Relaxed structures from a DFT study of these cases:
- the reaction Y* + 3 F* + Hhfac(g) → Y vacancy + YF2(hfac)(g) + HF(g) at a top Y atom (originally bonded to 3 O and 3 F) on fluorinated bixbyite Y2O3(111), with 3.1 F per nm²
- the reaction Y* + 3 F* → Y vacancy + YF3(g) at a top Y atom (originally bonded to 3 O and 3 F) on fluorinated bixbyite Y2O3(111), with 3.1 F per nm²
- the reaction Y(hfac)* + 2 F* → Y vacancy + YF2(hfac)(g) at a top Y atom (originally bonded to 3 O and 3 F) on fluorinated bixbyite Y2O3(111), with 3.1 F per nm²
- the reaction Y* + F* + Hhfac(g) → Y(hfac)* + HF(g) at a top Y atom (originally bonded to 3 O and 3 F) on fluorinated bixbyite Y2O3(111), with 3.1 F per nm²
- a top Y atom (originally bonded to 3 O and 3 F) carrying 1 hfac (the surface has 1 F fewer) on fluorinated bixbyite Y2O3(111), with 3.1 F per nm²

They can include metastable forms and reference structures, such as a clean host or a free molecule. Learned potentials proposed many of the starting structures, and made any amorphous part.

A slab (F9O66Y47), relaxed in r2SCAN+rVV10 with the first 43 atoms held:
122
Lattice="14.9658 0 0 -7.4829 12.9608 0 0 0 27.5" pbc="T T F"
F 4.047 0.017 6.001
F 12.923 3.493 6
F 5.474 9.456 6.006
F 0.049 6.609 6.212
F -1.782 9.61 6.212
F 1.732 9.696 6.212
O 3.622 6.319 6.573
O -3.82 6.661 6.574
O 0.197 12.935 6.573
O 10.936 0.109 6.799
O 9.258 3.16 6.781
O 2.113 3.43 6.799
O 5.593 3.358 6.781
O 7.597 6.435 6.781
O 9.4 9.412 6.8
Y -1.973 5.538 7.064
Y 3.67 8.479 7.064
Y -1.698 11.896 7.064
Y 3.773 2.04 7.223
Y 7.346 2.067 7.154
Y 11.31 2.242 7.223
Y 9.499 5.325 7.154
Y 5.602 5.561 7.154
Y 7.366 8.671 7.223
Y 0 8.637 7.348
Y 1.765 5.469 7.401
Y -3.626 8.694 7.401
Y 1.86 11.75 7.401
Y 0.272 2.369 7.498
Y -5.563 11.536 7.499
Y 5.291 12.004 7.497
O 1.866 0.789 7.745
O 13.347 1.215 7.743
O 7.237 10.947 7.746
O 5.519 0.789 8.097
O 11.52 4.381 8.097
O -0.263 4.499 8.07
O 5.409 7.783 8.095
O 3.713 10.479 8.072
O -3.451 10.934 8.072
O -1.658 7.551 8.281
O 1.77 7.746 8.28
O -0.112 10.617 8.281
O 7.605 2.312 9.312
O 5.719 5.217 9.3
O 9.156 5.42 9.317
O 3.658 2.432 9.449
O 11.009 1.952 9.463
O 7.75 8.569 9.468
O 2.054 5.144 9.613
O -4.023 8.598 9.626
O 1.997 12.152 9.642
O 0.243 2.149 9.701
O -5.746 11.658 9.716
O 5.478 12.106 9.723
Y 2.109 0.926 10.138
Y 13.103 1.374 10.069
Y 7.25 10.659 10.132
Y 5.59 1.34 10.171
Y 10.956 4.232 10.167
Y 5.835 7.388 10.17
Y 0.033 4.299 10.291
Y -3.732 10.795 10.298
Y 3.742 10.823 10.293
Y 7.487 4.316 10.375
Y 3.991 4.409 10.447
Y 9.143 1.232 10.488
Y 1.885 7.254 10.494
Y 9.327 7.332 10.513
Y -2.099 7.68 10.524
Y 0.233 10.932 10.519
O -2.032 3.572 10.896
O -0.213 6.445 10.896
O 5.38 9.423 10.938
O 1.984 9.516 10.889
O -1.708 9.909 10.93
O -3.44 12.945 10.97
O 7.176 0.056 11.133
O 11.3 6.214 11.198
O 3.937 6.665 11.168
O 5.801 3.211 11.392
O 9.287 3.368 11.431
O 7.375 6.326 11.411
O 12.933 1.071 12.231
O 1.864 1.307 12.271
O 7.58 10.643 12.279
O 3.478 4.258 12.544
O -4.062 10.607 12.466
O 0.19 4.026 12.599
O 9.444 7.817 12.63
O 9.484 0.752 12.663
O 3.84 11.125 12.732
O 1.635 7.411 12.803
O -1.794 7.799 12.824
Y 13.091 3.225 13.041
O 0.318 10.742 12.999
Y -0.226 6.215 13.134
Y 2.196 9.52 13.071
Y 5.688 9.722 13.097
Y -2.054 10.009 13.173
Y -4.038 12.898 13.216
Y 7.353 0.024 13.293
Y 11.408 0.308 13.381
Y 3.66 6.378 13.406
Y -3.747 6.637 13.422
Y 2.051 3.055 13.478
Y 9.329 3.092 13.599
Y 5.45 3.323 13.553
Y 7.647 6.567 13.578
Y 9.107 9.787 13.553
O -2.108 5.214 13.822
O 4.018 8.491 13.817
O -2.037 12.154 13.776
O 7.336 2.203 13.938
O 5.697 5.48 13.926
O 9.401 5.264 13.957
O 3.845 1.973 14.149
O 11.322 2.353 14.149
O 7.256 8.621 14.177
F 1.884 5.24 14.524
F -3.726 8.752 14.508
F -5.419 11.768 14.561
